Relaxed structures from a DFT study of a Ge dangling bond (backed by three Ge) near the interface of GeO2 on Ge(001)

They can include metastable forms and reference structures, such as a clean host or a free molecule. Learned potentials proposed many of the starting structures, and made any amorphous part.

A reaction's end (Ge124H6O63), relaxed in r2SCAN:
193
Lattice="11.3532 0 0 0 11.3532 0 0.4811 -0.3806 28.5721" pbc="T T T"
O 5.009 4.831 0.114
H 4.359 9.28 0.065
O 5.789 0.572 0.586
O 3.164 2.827 0.826
O 8.578 8.229 0.792
H 11.147 5.426 1.022
Ge 7.213 1.369 1.315
Ge 2.032 7.437 1.286
Ge 9.762 9.474 1.314
Ge 1.971 1.65 1.444
Ge 4.282 4.029 1.518
Ge 10.184 4.357 1.534
Ge 3.866 9.168 1.49
Ge 7.453 7.112 1.664
Ge 2.944 5.635 2.75
Ge 0.196 8.397 2.658
Ge 3.055 11.178 2.708
Ge 8.604 11.189 2.652
Ge 0.183 2.749 2.761
Ge 5.918 2.788 2.834
Ge 5.736 8.355 2.863
Ge 8.744 5.595 3.03
Ge 10.071 1.262 4.092
Ge 4.492 1.255 4.162
Ge 1.554 4.198 4.198
Ge 1.525 9.878 4.152
Ge 7.189 9.86 4.176
Ge 7.262 4.168 4.321
Ge 4.397 6.907 4.281
Ge 10.219 7.046 4.27
Ge 3.024 2.725 5.538
Ge 8.71 2.688 5.606
Ge 2.962 8.421 5.585
Ge 8.68 8.458 5.574
Ge 0.114 11.254 5.594
Ge 5.814 5.544 5.717
Ge 0.203 5.583 5.69
Ge 5.855 11.255 5.664
Ge 1.571 1.332 6.972
Ge 10.105 4.137 7.036
Ge 7.273 7.026 7.015
Ge 4.403 9.821 7.022
Ge 10.07 9.846 7.05
Ge 7.288 1.309 7.064
Ge 4.398 4.101 7.073
Ge 1.609 7.004 7.08
Ge 2.979 -0.093 8.401
Ge 0.184 2.731 8.445
Ge 8.671 5.581 8.415
Ge 5.843 8.417 8.447
Ge 8.68 -0.101 8.5
Ge 5.85 2.711 8.47
Ge 3.012 5.563 8.489
Ge 0.147 8.41 8.454
Ge 7.266 4.177 9.845
Ge 1.591 9.835 9.837
Ge 4.394 1.297 9.853
Ge 10.129 1.32 9.888
Ge 1.579 4.14 9.899
Ge 4.452 6.987 9.887
Ge 10.075 6.978 9.866
Ge 7.241 9.83 9.901
Ge 0.2 -0.126 11.281
Ge 5.776 -0.116 11.289
Ge 3.019 2.718 11.309
Ge 8.705 2.79 11.251
Ge 5.852 5.551 11.301
Ge 11.494 5.566 11.287
Ge 3.02 8.438 11.265
Ge 8.664 8.393 11.303
Ge 7.202 1.396 12.579
Ge 1.588 7.009 12.642
Ge 1.627 1.256 12.724
Ge 4.424 4.154 12.742
Ge 10.103 4.161 12.749
Ge 7.238 6.972 12.732
Ge 10.131 9.81 12.685
Ge 4.384 9.834 12.776
Ge 8.627 -0.034 13.887
Ge 11.57 2.685 14.088
Ge 2.966 5.604 14.088
Ge 11.585 8.387 14.132
Ge 5.853 2.724 14.151
Ge 8.681 5.604 14.167
Ge 5.783 8.368 14.154
Ge 2.993 -0.116 14.282
Ge 7.32 9.86 15.315
Ge 10.064 1.244 15.373
Ge 1.63 4.117 15.495
Ge 7.263 4.169 15.573
Ge 4.273 7.018 15.624
Ge 10.184 6.963 15.571
Ge 4.525 1.264 15.66
Ge 1.558 9.774 15.735
Ge 9.169 8.944 16.578
Ge 10.89 10.765 16.73
Ge 8.95 2.879 16.785
Ge 3.337 3.036 16.923
Ge 11.359 5.262 16.898
Ge 5.641 5.459 16.89
Ge 6.034 11.126 16.902
O 10.109 4.085 17.324
Ge 2.955 8.399 17.29
O 4.492 4.254 17.534
H 6.921 0.619 17.814
H 0.593 5.63 18.24
O 6.383 6.441 18.181
O 8.407 8.827 18.189
O 8.466 2.152 18.334
O 10.8 0.16 18.354
O 2.517 2.471 18.391
Ge 4.712 9.721 18.391
O 2.104 7.431 18.591
O 3.964 11.087 19.243
O 10.686 7.496 19.344
O 6.746 3.905 19.558
O 5.516 8.747 19.649
Ge 9.203 8.396 19.682
O 1.112 9.743 19.686
Ge 8.252 3.02 19.827
Ge 6.362 7.219 19.753
Ge 0.967 8.005 19.809
Ge 11.077 10.792 19.913
Ge 2.611 2.96 20.065
O 9.638 4.009 20.181
O 3.852 4.162 20.297
O 1.129 3.768 20.473
O 7.965 7.458 20.459
O 9.721 9.845 20.528
Ge 5.513 4.406 20.719
Ge 3.976 0.227 20.906
O 5.641 6.135 20.939
O 11.497 0.736 20.965
O 2.863 1.554 21.067
O 8.047 1.91 21.159
O 5.604 0.7 21.332
Ge 10.962 3.898 21.313
O 1.257 7.591 21.484
O 3.508 10.221 21.884
Ge 6.578 1.914 22.114
O 10.89 5.433 22.096
O 5.89 3.527 22.187
O 10.693 2.751 22.595
O 5.696 8.414 22.584
Ge 11.234 1.095 22.654
Ge 0.432 6.736 22.786
O 10.049 -0.01 23.244
Ge 4.427 9.499 23.175
O 3.403 2.831 23.6
O 10.456 7.571 23.617
O 1.283 0.972 23.694
O 6.991 1.524 23.746
O 7.715 6.429 23.712
Ge 6.125 7.182 23.783
O 1.711 6.255 23.886
H 3.924 3.54 23.996
O 4.681 6.147 23.968
O 3.229 8.631 24.104
O 5.026 10.83 24.141
Ge 2.103 2.23 24.592
Ge 9.25 6.736 24.611
Ge 3.192 6.942 24.551
O 7.925 10.352 24.632
Ge 6.562 0.098 24.65
Ge 9.524 -0.278 24.899
O 0.998 3.546 24.885
O 10.053 5.255 25.103
O 6.036 8.243 25.189
O 10.484 9.785 25.557
H 9.504 0.976 25.747
O 2.812 1.515 26.021
Ge 11.245 4.315 25.98
O 8.747 7.637 26.041
O 6.413 0.679 26.295
O 3.091 6.715 26.284
Ge 7.103 8.02 26.541
O 1.705 10.186 26.48
O 10.384 3.012 26.791
O 0.453 7.729 26.907
Ge 11.528 9.448 26.888
Ge 2.659 0.151 27.084
O 0.866 5.107 27.211
O 6.398 6.613 27.292
Ge 1.739 6.634 27.426
O 6.921 9.463 27.515
O 4.198 10.767 27.477
Ge 5.938 10.939 27.561
O 8.123 4.357 27.654
Ge 9.361 3.229 28.212
Ge 6.953 5.414 28.446
O 10.81 9.92 28.419
O 1.778 0.655 28.51
O 8.607 1.656 28.517

A reaction's end (Ge124H6O63), relaxed in r2SCAN:
193
Lattice="11.3532 0 0 0 11.3532 0 0.4811 -0.3806 28.5721" pbc="T T T"
O 4.986 4.85 0.119
H 4.347 9.276 0.079
O 5.774 0.525 0.602
O 3.158 2.826 0.823
O 8.573 8.244 0.766
Ge 7.201 1.342 1.318
Ge 9.755 9.476 1.315
Ge 10.416 4.58 1.36
Ge 2.07 7.467 1.383
Ge 1.95 1.672 1.467
Ge 4.287 4.017 1.518
Ge 3.904 9.201 1.523
Ge 7.478 7.103 1.657
Ge 0.124 2.808 2.692
Ge 0.178 8.405 2.682
Ge 3.053 11.201 2.723
Ge 8.61 11.191 2.664
Ge 5.93 2.784 2.832
Ge 2.959 5.606 2.781
Ge 8.831 5.561 2.931
Ge 5.767 8.345 2.872
Ge 10.095 1.279 4.074
Ge 4.499 1.265 4.171
Ge 1.531 4.171 4.19
Ge 1.535 9.883 4.16
Ge 7.203 9.856 4.187
Ge 7.309 4.187 4.27
Ge 4.413 6.907 4.288
Ge 10.202 7.028 4.268
Ge 3.023 2.729 5.539
Ge 8.718 2.692 5.585
Ge 2.972 8.42 5.588
Ge 8.688 8.452 5.582
Ge 0.117 11.261 5.59
Ge 5.845 5.534 5.697
Ge 0.208 5.581 5.684
Ge 5.865 11.258 5.666
Ge 1.578 1.331 6.974
Ge 10.108 4.135 7.029
Ge 7.279 7.023 7.017
Ge 4.411 9.823 7.023
Ge 10.08 9.847 7.049
Ge 7.301 1.317 7.057
Ge 4.413 4.104 7.06
Ge 1.614 7 7.076
Ge 2.985 -0.092 8.402
Ge 0.188 2.733 8.442
Ge 8.679 5.579 8.414
Ge 5.848 8.416 8.447
Ge 8.688 -0.097 8.495
Ge 5.857 2.712 8.464
Ge 3.025 5.564 8.481
Ge 0.155 8.409 8.452
Ge 7.27 4.178 9.844
Ge 1.596 9.835 9.837
Ge 4.402 1.3 9.85
Ge 10.134 1.323 9.888
Ge 1.588 4.142 9.893
Ge 4.456 6.989 9.887
Ge 10.081 6.979 9.864
Ge 7.248 9.833 9.897
Ge 0.205 -0.124 11.28
Ge 5.782 -0.114 11.287
Ge 3.025 2.72 11.305
Ge 8.71 2.792 11.251
Ge 5.857 5.552 11.301
Ge 11.502 5.567 11.284
Ge 3.025 8.439 11.266
Ge 8.67 8.395 11.299
Ge 7.207 1.399 12.578
Ge 1.592 7.011 12.644
Ge 1.633 1.26 12.722
Ge 4.428 4.156 12.741
Ge 10.109 4.164 12.748
Ge 7.243 6.974 12.73
Ge 10.135 9.813 12.684
Ge 4.389 9.837 12.775
Ge 8.632 -0.031 13.887
Ge 11.576 2.688 14.088
Ge 2.971 5.606 14.09
Ge 11.586 8.389 14.133
Ge 5.857 2.727 14.152
Ge 8.686 5.608 14.167
Ge 5.789 8.371 14.153
Ge 2.999 -0.111 14.279
Ge 7.323 9.866 15.315
Ge 10.069 1.249 15.374
Ge 1.632 4.122 15.498
Ge 7.266 4.172 15.573
Ge 4.279 7.021 15.624
Ge 10.185 6.968 15.575
Ge 4.527 1.269 15.662
Ge 1.56 9.782 15.731
Ge 9.171 8.952 16.581
Ge 10.894 10.774 16.735
Ge 8.954 2.883 16.786
Ge 6.036 -0.223 16.905
Ge 3.339 3.042 16.926
Ge 11.359 5.265 16.901
Ge 5.644 5.46 16.893
O 10.112 4.086 17.335
Ge 2.957 8.406 17.28
O 4.495 4.258 17.542
H 6.92 0.62 17.822
H 0.592 5.634 18.244
O 6.394 6.428 18.194
O 8.4 8.842 18.191
O 8.467 2.147 18.334
O 10.809 0.174 18.361
O 2.521 2.478 18.399
Ge 4.711 9.722 18.388
O 2.099 7.446 18.587
O 10.681 7.516 19.346
O 3.957 11.079 19.253
O 6.739 3.889 19.567
Ge 9.197 8.415 19.682
O 5.505 8.739 19.65
O 1.114 9.76 19.707
Ge 8.246 3.004 19.828
Ge 6.364 7.22 19.756
Ge 0.964 8.021 19.801
Ge 11.075 10.808 19.92
Ge 2.613 2.965 20.071
O 9.633 3.991 20.19
O 3.849 4.172 20.312
O 1.13 3.77 20.489
O 7.964 7.475 20.466
O 9.717 9.863 20.532
Ge 5.514 4.404 20.728
Ge 3.967 0.222 20.912
O 11.487 0.751 20.983
O 5.66 6.131 20.954
O 2.863 1.558 21.075
O 8.043 1.898 21.166
O 5.597 0.683 21.349
Ge 10.959 3.895 21.317
O 1.256 7.59 21.474
O 3.483 10.23 21.905
Ge 6.573 1.903 22.119
O 10.872 5.436 22.091
O 5.883 3.515 22.194
O 10.705 2.769 22.627
O 5.674 8.42 22.575
Ge 11.22 1.103 22.671
Ge 0.423 6.738 22.765
Ge 4.411 9.501 23.185
O 10.034 -0.001 23.259
O 3.375 2.854 23.6
O 10.449 7.573 23.605
O 1.253 0.99 23.738
O 7.704 6.426 23.676
O 6.98 1.517 23.755
Ge 6.11 7.176 23.757
O 4.67 6.131 23.934
O 1.696 6.247 23.867
H 3.932 3.53 24.005
O 3.222 8.618 24.119
O 5.012 10.824 24.159
Ge 3.183 6.92 24.519
Ge 2.104 2.237 24.615
Ge 9.227 6.748 24.578
O 7.912 10.343 24.628
Ge 6.551 0.093 24.661
Ge 9.508 -0.287 24.91
O 1.038 3.594 24.952
O 10.035 5.258 25.078
O 6.026 8.217 25.175
O 10.471 9.769 25.555
H 9.484 0.956 25.775
Ge 11.138 4.241 25.938
O 2.822 1.542 26.044
O 8.737 7.626 26.018
O 6.41 0.669 26.306
O 3.09 6.624 26.251
Ge 7.09 7.999 26.532
O 1.693 10.232 26.45
O 10.347 2.988 26.828
O 0.526 7.751 26.867
Ge 11.535 9.469 26.879
Ge 2.666 0.164 27.098
O 0.812 5.147 27.232
O 6.4 6.584 27.271
O 4.194 10.742 27.45
Ge 1.841 6.757 27.478
O 6.914 9.445 27.495
Ge 5.934 10.921 27.568
O 8.109 4.318 27.676
H 0.482 4.878 28.159
Ge 9.341 3.205 28.325
Ge 6.954 5.4 28.449
O 10.831 9.909 28.417
O 1.786 0.646 28.523
O 8.562 1.612 28.494

A reaction's end (Ge124H6O63), relaxed in HSE06:
193
Lattice="11.3532 0 0 0 11.3532 0 0.4811 -0.3806 28.5721" pbc="T T T"
O 5.005 4.85 0.149
H 4.328 9.306 0.079
O 5.805 0.555 0.578
O 8.58 8.243 0.824
O 3.158 2.833 0.862
H 11.161 5.433 1.039
Ge 7.204 1.359 1.328
Ge 2.027 7.433 1.299
Ge 9.764 9.48 1.337
Ge 1.968 1.655 1.462
Ge 4.276 4.034 1.536
Ge 10.188 4.367 1.545
Ge 3.855 9.172 1.51
Ge 7.453 7.119 1.67
Ge 0.192 8.395 2.672
Ge 3.044 11.181 2.728
Ge 8.599 11.192 2.67
Ge 0.176 2.752 2.772
Ge 5.91 2.782 2.843
Ge 2.938 5.639 2.765
Ge 5.732 8.356 2.872
Ge 8.739 5.597 3.037
Ge 10.067 1.264 4.103
Ge 4.485 1.256 4.174
Ge 1.548 4.199 4.208
Ge 1.517 9.877 4.164
Ge 7.183 9.86 4.186
Ge 7.257 4.166 4.324
Ge 4.392 6.91 4.29
Ge 10.214 7.046 4.28
Ge 3.019 2.727 5.544
Ge 8.707 2.69 5.611
Ge 2.958 8.424 5.591
Ge 8.675 8.459 5.579
Ge 0.107 11.255 5.602
Ge 5.81 5.543 5.72
Ge 0.198 5.584 5.698
Ge 5.85 11.256 5.673
Ge 1.566 1.334 6.974
Ge 10.099 4.138 7.041
Ge 7.269 7.026 7.016
Ge 4.397 9.822 7.027
Ge 7.284 1.311 7.069
Ge 4.393 4.102 7.076
Ge 1.605 7.006 7.084
Ge 10.062 9.847 7.055
Ge 2.973 -0.09 8.402
Ge 0.179 2.732 8.446
Ge 8.667 5.584 8.416
Ge 5.839 8.418 8.446
Ge 8.675 -0.099 8.503
Ge 5.845 2.713 8.471
Ge 3.007 5.564 8.49
Ge 11.494 8.412 8.456
Ge 7.26 4.18 9.843
Ge 1.585 9.837 9.835
Ge 4.389 1.299 9.852
Ge 10.124 1.322 9.887
Ge 1.575 4.141 9.898
Ge 4.448 6.989 9.884
Ge 10.069 6.981 9.867
Ge 7.235 9.831 9.9
Ge 8.701 2.793 11.246
Ge 0.193 -0.124 11.278
Ge 5.77 -0.115 11.285
Ge 3.013 2.72 11.307
Ge 5.845 5.552 11.297
Ge 11.49 5.568 11.282
Ge 3.017 8.44 11.258
Ge 8.659 8.397 11.302
Ge 7.198 1.398 12.569
Ge 1.586 7.011 12.633
Ge 1.623 1.256 12.719
Ge 4.419 4.156 12.737
Ge 10.1 4.162 12.742
Ge 7.231 6.974 12.725
Ge 10.127 9.814 12.684
Ge 4.378 9.836 12.769
Ge 8.622 -0.028 13.882
Ge 5.848 2.723 14.137
Ge 11.566 2.687 14.079
Ge 2.961 5.608 14.082
Ge 5.778 8.37 14.145
Ge 11.584 8.39 14.118
Ge 8.675 5.605 14.153
Ge 2.987 -0.117 14.272
Ge 7.311 9.866 15.305
Ge 10.059 1.253 15.367
Ge 1.623 4.12 15.486
Ge 10.18 6.968 15.547
Ge 4.517 1.266 15.643
Ge 7.256 4.168 15.554
Ge 4.27 7.024 15.615
Ge 1.553 9.774 15.722
Ge 9.171 8.95 16.554
Ge 10.889 10.771 16.715
Ge 8.942 2.888 16.778
Ge 6.023 -0.221 16.894
Ge 3.332 3.035 16.905
Ge 11.347 5.268 16.878
Ge 5.638 5.456 16.869
O 10.09 4.105 17.296
Ge 2.95 8.4 17.278
O 4.494 4.247 17.493
H 6.912 0.63 17.8
H 0.589 5.644 18.215
O 6.39 6.417 18.163
O 8.426 8.816 18.164
O 10.82 0.14 18.346
O 8.457 2.165 18.323
O 2.536 2.465 18.378
Ge 4.704 9.723 18.382
O 2.096 7.429 18.566
O 10.685 7.488 19.334
O 3.974 11.07 19.262
O 6.756 3.907 19.566
O 5.522 8.725 19.602
Ge 6.367 7.207 19.722
Ge 9.205 8.389 19.658
O 1.108 9.715 19.673
Ge 8.254 3.018 19.82
Ge 0.964 7.984 19.791
Ge 11.09 10.775 19.901
Ge 2.622 2.953 20.047
O 9.648 3.986 20.18
O 3.863 4.15 20.271
O 7.964 7.455 20.424
O 1.131 3.739 20.451
O 9.726 9.835 20.495
Ge 5.514 4.407 20.707
Ge 3.99 0.225 20.915
O 5.64 6.132 20.906
O 11.538 0.687 20.971
O 2.895 1.564 21.055
O 8.038 1.914 21.15
O 5.609 0.706 21.344
Ge 10.976 3.875 21.301
O 1.238 7.566 21.461
O 3.529 10.232 21.907
Ge 6.581 1.922 22.111
O 10.923 5.394 22.105
O 5.889 3.528 22.168
Ge 11.277 1.073 22.649
O 10.712 2.714 22.564
O 5.688 8.401 22.591
Ge 0.433 6.722 22.775
Ge 4.441 9.498 23.19
O 10.121 -0.043 23.261
O 3.411 2.879 23.645
O 10.449 7.535 23.606
O 1.324 0.999 23.686
O 6.983 1.542 23.745
O 7.707 6.416 23.708
Ge 6.12 7.168 23.778
O 1.718 6.275 23.871
H 3.926 3.585 24.045
O 4.675 6.146 23.975
O 3.252 8.629 24.122
O 5.061 10.818 24.146
Ge 2.111 2.251 24.61
Ge 9.239 6.716 24.602
Ge 3.192 6.943 24.555
O 7.945 10.387 24.618
Ge 6.58 0.117 24.651
Ge 9.55 -0.279 24.899
O 0.98 3.537 24.91
O 10.042 5.251 25.121
O 6.043 8.222 25.18
O 10.46 9.785 25.615
H 9.54 0.993 25.721
O 2.803 1.534 26.04
Ge 11.232 4.313 25.994
O 8.73 7.621 26.021
O 6.426 0.672 26.299
O 3.075 6.702 26.281
Ge 7.098 8.008 26.534
O 1.687 10.229 26.484
O 10.373 3.022 26.813
Ge 11.537 9.465 26.918
O 0.485 7.757 26.952
Ge 2.663 0.168 27.093
O 0.844 5.124 27.213
O 6.408 6.608 27.296
Ge 1.742 6.629 27.437
O 6.896 9.451 27.494
O 4.201 10.783 27.465
Ge 5.939 10.934 27.557
O 8.107 4.338 27.695
Ge 9.357 3.226 28.234
O 1.798 0.659 28.525
Ge 6.947 5.416 28.456
O 10.838 9.922 28.456
O 8.623 1.656 28.562

A reaction's end (Ge124H6O63), relaxed in HSE06:
193
Lattice="11.3532 0 0 0 11.3532 0 0.4811 -0.3806 28.5721" pbc="T T T"
H 4.315 9.303 0.092
O 4.984 4.87 0.154
O 5.792 0.514 0.593
O 8.576 8.256 0.798
O 3.155 2.832 0.857
Ge 7.196 1.336 1.331
Ge 9.758 9.482 1.337
Ge 10.42 4.592 1.379
Ge 2.064 7.463 1.4
Ge 1.946 1.678 1.484
Ge 4.283 4.022 1.536
Ge 3.892 9.207 1.544
Ge 7.478 7.11 1.665
Ge 0.117 2.809 2.705
Ge 0.172 8.4 2.698
Ge 3.041 11.205 2.742
Ge 8.606 11.194 2.681
Ge 5.923 2.779 2.842
Ge 2.952 5.608 2.797
Ge 8.822 5.561 2.943
Ge 5.763 8.347 2.881
Ge 10.09 1.281 4.085
Ge 4.491 1.266 4.184
Ge 1.523 4.172 4.2
Ge 1.526 9.881 4.171
Ge 7.197 9.858 4.197
Ge 7.301 4.185 4.278
Ge 4.407 6.911 4.296
Ge 10.195 7.027 4.28
Ge 3.018 2.732 5.546
Ge 8.714 2.693 5.592
Ge 2.966 8.424 5.594
Ge 8.683 8.455 5.588
Ge 0.11 11.262 5.599
Ge 5.839 5.535 5.701
Ge 0.202 5.583 5.692
Ge 5.859 11.26 5.674
Ge 1.572 1.333 6.977
Ge 10.102 4.137 7.035
Ge 7.274 7.024 7.018
Ge 4.405 9.824 7.028
Ge 7.296 1.319 7.061
Ge 4.407 4.106 7.064
Ge 1.609 7.003 7.08
Ge 10.072 9.849 7.055
Ge 2.979 -0.089 8.403
Ge 0.183 2.734 8.443
Ge 8.674 5.582 8.416
Ge 5.844 8.417 8.446
Ge 8.682 -0.094 8.498
Ge 5.852 2.715 8.466
Ge 3.019 5.566 8.482
Ge 0.149 8.412 8.454
Ge 4.396 1.302 9.85
Ge 7.265 4.181 9.842
Ge 1.59 9.837 9.836
Ge 10.129 1.325 9.887
Ge 1.583 4.143 9.892
Ge 4.452 6.991 9.884
Ge 10.076 6.982 9.864
Ge 7.242 9.834 9.896
Ge 8.706 2.795 11.246
Ge 0.198 -0.123 11.277
Ge 5.777 -0.113 11.283
Ge 3.019 2.722 11.303
Ge 5.85 5.554 11.296
Ge 11.497 5.569 11.28
Ge 3.021 8.441 11.26
Ge 8.665 8.399 11.298
Ge 7.203 1.4 12.569
Ge 1.59 7.012 12.634
Ge 1.627 1.26 12.716
Ge 4.423 4.158 12.736
Ge 10.105 4.165 12.741
Ge 7.236 6.977 12.722
Ge 10.13 9.816 12.683
Ge 4.383 9.839 12.768
Ge 8.627 -0.026 13.883
Ge 5.851 2.724 14.138
Ge 11.571 2.689 14.079
Ge 2.965 5.609 14.084
Ge 5.783 8.373 14.144
Ge 11.585 8.391 14.119
Ge 8.679 5.608 14.152
Ge 2.991 -0.113 14.27
Ge 7.314 9.871 15.306
Ge 10.062 1.257 15.368
Ge 1.624 4.123 15.488
Ge 4.519 1.27 15.645
Ge 7.259 4.17 15.554
Ge 4.275 7.026 15.615
Ge 10.18 6.971 15.551
Ge 1.554 9.78 15.718
Ge 9.172 8.956 16.556
Ge 10.892 10.777 16.72
Ge 8.945 2.891 16.777
Ge 6.024 -0.219 16.897
Ge 3.334 3.039 16.908
Ge 11.346 5.27 16.881
Ge 5.64 5.457 16.872
O 10.093 4.104 17.308
Ge 2.951 8.406 17.268
O 4.494 4.251 17.501
H 6.911 0.629 17.807
H 0.588 5.648 18.217
O 6.4 6.403 18.174
O 8.42 8.827 18.167
O 8.457 2.161 18.321
O 10.827 0.15 18.353
O 2.539 2.468 18.385
Ge 4.704 9.722 18.38
O 2.092 7.442 18.562
O 10.681 7.504 19.337
O 3.966 11.06 19.272
O 6.748 3.89 19.572
O 5.512 8.716 19.603
Ge 6.368 7.205 19.725
Ge 9.2 8.403 19.659
O 1.109 9.729 19.696
Ge 8.247 3.004 19.821
Ge 0.963 7.997 19.784
Ge 11.087 10.787 19.909
Ge 2.622 2.956 20.052
O 9.64 3.971 20.189
O 3.858 4.157 20.286
O 7.963 7.468 20.431
O 1.129 3.738 20.463
O 9.722 9.848 20.5
Ge 5.513 4.403 20.714
Ge 3.98 0.22 20.921
O 5.656 6.127 20.919
O 11.526 0.7 20.987
O 2.893 1.566 21.063
O 8.033 1.902 21.154
Ge 10.97 3.872 21.303
O 5.6 0.69 21.359
O 1.239 7.562 21.453
O 3.504 10.241 21.928
Ge 6.575 1.911 22.115
O 10.905 5.394 22.104
O 5.882 3.517 22.174
O 10.72 2.73 22.592
O 5.667 8.407 22.583
Ge 11.263 1.08 22.664
Ge 0.425 6.722 22.757
Ge 4.425 9.5 23.2
O 10.108 -0.035 23.275
O 3.383 2.904 23.641
O 10.444 7.537 23.594
O 1.296 1.017 23.725
O 7.697 6.415 23.671
O 6.973 1.535 23.751
Ge 6.107 7.163 23.753
O 4.666 6.131 23.941
O 1.705 6.266 23.856
H 3.941 3.568 24.054
O 3.245 8.616 24.136
O 5.048 10.812 24.163
Ge 3.186 6.921 24.524
Ge 2.114 2.259 24.629
Ge 9.216 6.73 24.57
O 7.933 10.378 24.615
Ge 6.57 0.112 24.662
Ge 9.535 -0.288 24.91
O 1.016 3.583 24.969
O 10.02 5.253 25.097
O 6.033 8.198 25.167
O 10.448 9.769 25.614
H 9.52 0.974 25.749
Ge 11.125 4.24 25.949
O 8.72 7.612 25.998
O 2.814 1.563 26.06
O 6.423 0.664 26.309
O 3.078 6.618 26.25
Ge 7.085 7.989 26.526
O 1.673 10.28 26.453
O 10.338 3.002 26.85
O 0.562 7.781 26.906
Ge 11.546 9.487 26.908
Ge 2.67 0.184 27.106
O 0.794 5.164 27.23
O 6.41 6.581 27.277
O 4.198 10.763 27.441
Ge 1.851 6.754 27.49
O 6.888 9.435 27.476
Ge 5.935 10.92 27.564
O 8.096 4.304 27.716
H 0.483 4.889 28.149
Ge 9.343 3.21 28.349
O 1.805 0.654 28.538
O 8.583 1.619 28.539
Ge 6.95 5.404 28.46
O 10.863 9.908 28.455
